Relaxed structures: Im-3m Nb(100) on R-3c Fe2O3(01-12)

5 cells of Nb(100) on 2 of Fe2O3(01-12), with [012] along [20-2-1]; the film is strained by +3.7% and −4.2% in the plane and +0.6% along its normal. The learned potential PET-MAD placed the film on the substrate, for up to three pairs of terminations. DFT then relaxed up to 6 Å on each side of the interface, with the rest of the substrate held and the rest of the film rigid, and the same atoms of each slab alone.

The interface (Fe48Nb35O72), relaxed in r2SCAN+rVV10:
155
Lattice="4.9925 5.3997 0 -4.9925 5.3997 0 0 0 46.08" pbc="T T F"
O 0.748 4.176 7.139
O -3.241 6.875 7.14
O 1.751 6.875 7.14
O 0.748 9.575 7.139
Fe 0.171 0.567 7.559
Fe -2.665 3.267 7.56
Fe 2.327 3.267 7.56
Fe 0.171 5.967 7.559
O -0.965 2.062 8.106
O -1.529 4.761 8.106
O 3.464 4.761 8.106
O -0.965 7.461 8.106
Fe -0.042 3.574 8.912
Fe -2.452 6.275 8.913
Fe 2.541 6.275 8.913
Fe -0.042 8.974 8.912
O 1.712 2.824 9.351
O -4.205 5.526 9.351
O 0.787 5.526 9.351
O 1.712 8.224 9.351
O -0.77 3.739 10.695
O -1.725 6.437 10.696
O 3.268 6.437 10.696
O -0.77 9.138 10.695
Fe 0.003 0.26 11.069
Fe -2.499 2.961 11.07
Fe 2.494 2.961 11.07
Fe 0.003 5.66 11.069
O 0.962 1.763 11.794
O -3.458 4.463 11.794
O 1.534 4.463 11.794
O 0.962 7.163 11.794
Fe 0 3.239 12.567
Fe -2.496 5.939 12.567
Fe 2.496 5.939 12.567
Fe 0 8.639 12.567
O -1.729 2.472 12.918
O -0.767 5.172 12.918
O 4.225 5.172 12.918
O -1.729 7.872 12.918
O 0.767 3.362 14.327
O -3.263 6.062 14.327
O 1.729 6.062 14.327
O 0.767 8.761 14.327
Fe 0 5.295 14.678
Fe -2.496 7.995 14.678
Fe 2.496 7.995 14.678
Fe 0 10.695 14.678
O -0.962 1.371 15.45
O -1.534 4.071 15.45
O 3.458 4.071 15.45
O -0.962 6.771 15.45
Fe 0 2.847 16.223
Fe -2.496 5.547 16.223
Fe 2.496 5.547 16.223
Fe 0 8.247 16.223
O 1.729 2.08 16.574
O -4.225 4.78 16.574
O 0.767 4.78 16.574
O 1.729 7.48 16.574
O -0.767 2.97 17.983
O -1.729 5.67 17.983
O 3.263 5.67 17.983
O -0.767 8.37 17.983
Fe 0 4.903 18.334
Fe -2.496 7.603 18.334
Fe 2.496 7.603 18.334
Fe 0 10.303 18.334
O 1.534 3.679 19.107
O -4.03 6.379 19.107
O 0.962 6.379 19.107
O 1.534 9.079 19.107
Fe 0 2.455 19.879
Fe -2.496 5.155 19.879
Fe 2.496 5.155 19.879
Fe 0 7.855 19.879
O -0.767 4.389 20.23
O -1.729 7.088 20.23
O 3.263 7.088 20.23
O -0.767 9.788 20.23
O 0.767 2.578 21.639
O -3.263 5.278 21.639
O 1.729 5.278 21.639
O 0.767 7.978 21.639
Fe 0 4.511 21.99
Fe -2.496 7.211 21.99
Fe 2.496 7.211 21.99
Fe 0 9.911 21.99
O -1.533 3.29 22.781
O -0.973 5.988 22.772
O 4.03 5.989 22.762
O -1.527 8.678 22.762
Fe 0 2.065 23.535
Fe -2.492 4.783 23.533
Fe 2.502 4.752 23.5
Fe -0.008 7.474 23.532
O 0.792 3.983 23.898
O 1.708 6.68 23.885
O 0.786 9.398 23.928
O -3.298 6.692 23.976
O -0.764 2.224 25.334
O -1.687 4.945 25.307
O 3.288 4.888 25.271
O -0.838 7.62 25.311
Fe 0.057 4.086 25.638
Fe 2.568 6.679 25.578
Fe -0.077 9.463 25.634
Fe -2.555 6.819 25.738
O 1.553 8.087 26.45
O 1.059 5.452 26.483
O 1.5 2.848 26.758
O -4.08 5.479 26.778
Fe -2.572 4.257 26.902
Fe 0.085 6.953 26.968
Fe -0.087 1.793 27.239
Fe 2.51 4.362 27.48
O -0.835 3.708 27.745
O 3.291 6.221 27.703
O -0.66 9.019 27.675
O -1.566 6.356 27.762
Nb 0.042 10.635 28.957
Nb 0.808 3.366 29.146
Nb -1.818 4.808 29.256
Nb 2.08 6.559 29.311
Nb -1.05 7.747 29.26
Nb -1.01 2.298 30.904
Nb 2.959 4.494 30.891
Nb -3.102 6.712 30.911
Nb 1.071 8.855 30.895
Nb -0.008 5.619 30.981
Nb -0.007 0.217 32.516
Nb 0.96 3.458 32.527
Nb -2.015 4.599 32.541
Nb 1.985 6.713 32.54
Nb -1.026 7.854 32.532
Nb -1.013 2.455 34.183
Nb 2.981 4.614 34.183
Nb -0.014 5.694 34.183
Nb -3.01 6.774 34.183
Nb 0.984 8.934 34.183
Nb -0.013 0.295 35.849
Nb 0.985 3.535 35.849
Nb -2.01 4.615 35.849
Nb 1.984 6.775 35.849
Nb -1.012 7.855 35.849
Nb -1.015 2.452 37.514
Nb 2.979 4.612 37.514
Nb -0.016 5.691 37.514
Nb -3.012 6.771 37.514
Nb 0.982 8.931 37.514
Nb -0.017 0.285 39.001
Nb 0.981 3.525 39.001
Nb -2.014 4.605 39.001
Nb 1.98 6.765 39.001
Nb -1.016 7.845 39.001

The strained slab of Im-3m Nb(100) alone (Nb35), relaxed in r2SCAN+rVV10:
35
Lattice="4.9925 5.3997 0 -4.9925 5.3997 0 0 0 23.04" pbc="T T F"
Nb 0.014 0.31 6.71
Nb 1.013 3.55 6.71
Nb -1.983 4.63 6.71
Nb 2.011 6.79 6.71
Nb -0.984 7.87 6.71
Nb -0.985 2.472 8.183
Nb 3.009 4.632 8.183
Nb 0.013 5.712 8.183
Nb -2.982 6.792 8.183
Nb 1.012 8.952 8.183
Nb 0.014 0.316 9.823
Nb 1.012 3.555 9.823
Nb -1.983 4.635 9.823
Nb 2.011 6.795 9.823
Nb -0.985 7.875 9.823
Nb -0.983 2.48 11.518
Nb 3.011 4.64 11.518
Nb 0.015 5.72 11.518
Nb -2.98 6.8 11.518
Nb 1.014 8.96 11.518
Nb 0.016 0.321 13.184
Nb 1.015 3.56 13.184
Nb -1.981 4.64 13.184
Nb 2.013 6.8 13.184
Nb -0.982 7.88 13.184
Nb -0.985 2.477 14.849
Nb 3.009 4.637 14.849
Nb 0.014 5.717 14.849
Nb -2.982 6.797 14.849
Nb 1.012 8.957 14.849
Nb 0.012 0.311 16.336
Nb 1.011 3.551 16.336
Nb -1.985 4.631 16.336
Nb 2.009 6.79 16.336
Nb -0.986 7.87 16.336
